Relaxed point defects in LaHg2Bi (P4/mmm)

Each is one defect in a periodic cell, named by the atoms that it adds and removes. Nearby atoms may have rearranged, and its site needn't be the most stable one. Unless it was free, the lattice is the bulk crystal's, which may come from another functional.

One La vacancy (Bi12Hg24La11), relaxed in r2SCAN+rVV10:
47
Lattice="9.2772 0 0 0 9.2772 0 0 0 15.4089" pbc="T T T"
La 4.639 0 0
Bi 2.23 2.23 0
Bi 7.048 2.23 0
La 0 4.639 0
La 4.639 4.639 0
Bi 2.23 7.048 0
Bi 7.048 7.048 0
Hg 2.205 0 2.469
Hg 7.072 0 2.469
Hg 0 2.205 2.469
Hg 4.639 2.31 2.508
Hg 2.31 4.639 2.508
Hg 6.967 4.639 2.508
Hg 4.639 6.967 2.508
Hg 0 7.072 2.469
La 4.639 0 5.062
Bi 2.322 2.322 5.118
Bi 6.955 2.322 5.118
La 0 4.639 5.062
La 4.639 4.639 5.087
Bi 2.322 6.955 5.118
Bi 6.955 6.955 5.118
La 0 0 5.198
Hg 2.376 0 7.704
Hg 6.901 0 7.704
Hg 4.639 2.336 7.704
Hg 0 2.376 7.704
Hg 2.336 4.639 7.704
Hg 6.941 4.639 7.704
Hg 0 6.901 7.704
Hg 4.639 6.941 7.704
La 0 0 10.211
La 4.639 0 10.347
Bi 2.322 2.322 10.29
Bi 6.955 2.322 10.29
La 0 4.639 10.347
La 4.639 4.639 10.322
Bi 2.322 6.955 10.29
Bi 6.955 6.955 10.29
Hg 2.205 0 12.94
Hg 7.072 0 12.94
Hg 0 2.205 12.94
Hg 4.639 2.31 12.901
Hg 2.31 4.639 12.901
Hg 6.967 4.639 12.901
Hg 4.639 6.967 12.901
Hg 0 7.072 12.94

One Hg vacancy (Bi12Hg23La12), relaxed in r2SCAN+rVV10:
47
Lattice="9.2772 0 0 0 9.2772 0 0 0 15.4089" pbc="T T T"
La 0 4.662 -0.001
Bi 2.344 6.958 0.002
Bi 6.934 6.958 0.002
La 0 9.253 -0.001
Bi 2.284 2.319 0.125
Bi 6.993 2.319 0.125
Hg 4.639 2.319 2.568
Hg 2.277 4.672 2.568
Hg 7 4.672 2.568
Hg 0 6.958 2.568
Hg 4.639 6.958 2.568
Hg 2.277 9.244 2.568
Hg 7 9.244 2.568
Bi 2.284 2.319 5.012
Bi 6.993 2.319 5.012
La 4.639 0.02 5.147
La 4.639 4.618 5.147
La 0 4.662 5.137
Bi 2.344 6.958 5.135
Bi 6.934 6.958 5.135
La 0 9.253 5.137
Hg 2.311 0.039 7.683
Hg 6.966 0.039 7.683
Hg 0 2.319 7.669
Hg 4.639 2.319 7.69
Hg 2.311 4.6 7.683
Hg 6.966 4.6 7.683
Hg 0 6.958 7.695
Hg 4.639 6.958 7.711
La 0 0.002 10.273
Bi 2.319 2.319 10.273
Bi 6.959 2.319 10.273
La 0 4.636 10.273
La 4.639 4.648 10.273
Bi 2.303 6.958 10.273
Bi 6.974 6.958 10.273
La 4.639 9.268 10.273
Hg 4.639 6.958 12.835
Hg 2.311 0.039 12.862
Hg 6.966 0.039 12.862
Hg 0 2.319 12.876
Hg 4.639 2.319 12.855
Hg 2.311 4.6 12.862
Hg 6.966 4.6 12.862
Hg 0 6.958 12.85
La 4.639 0.02 15.398
La 4.639 4.618 15.398

One Bi vacancy (Bi11Hg24La12), relaxed in r2SCAN+rVV10:
47
Lattice="9.2772 0 0 0 9.2772 0 0 0 15.4089" pbc="T T T"
Bi 6.958 2.319 0
La 4.671 4.671 0
La 9.245 4.671 0
Bi 2.319 6.958 0
Bi 6.958 6.958 0
La 4.671 9.245 0
La 9.245 9.245 0
Hg 2.319 0.128 2.429
Hg 0.128 2.319 2.429
Hg 4.511 2.319 2.429
Hg 2.319 4.511 2.429
Hg 6.958 4.658 2.568
Hg 4.658 6.958 2.568
Hg 9.258 6.958 2.568
Hg 6.958 9.258 2.568
Bi 6.958 2.319 5.009
Bi 2.319 6.958 5.009
La 0.003 0.003 5.148
La 4.636 0.003 5.148
Bi 2.319 2.319 5.104
La 0.003 4.636 5.148
La 4.636 4.636 5.148
Bi 6.958 6.958 5.133
Hg 6.958 0.031 7.704
Hg 4.688 2.319 7.704
Hg 9.228 2.319 7.704
Hg 6.958 4.607 7.704
Hg 2.319 4.688 7.704
Hg 0.031 6.958 7.704
Hg 4.607 6.958 7.704
Hg 2.319 9.228 7.704
La 0.003 0.003 10.261
La 4.636 0.003 10.261
Bi 2.319 2.319 10.305
La 0.003 4.636 10.261
La 4.636 4.636 10.261
Bi 6.958 6.958 10.276
Bi 6.958 2.319 10.4
Bi 2.319 6.958 10.4
Hg 6.958 4.658 12.841
Hg 4.658 6.958 12.841
Hg 9.258 6.958 12.841
Hg 6.958 9.258 12.841
Hg 2.319 0.128 12.98
Hg 0.128 2.319 12.98
Hg 4.511 2.319 12.98
Hg 2.319 4.511 12.98
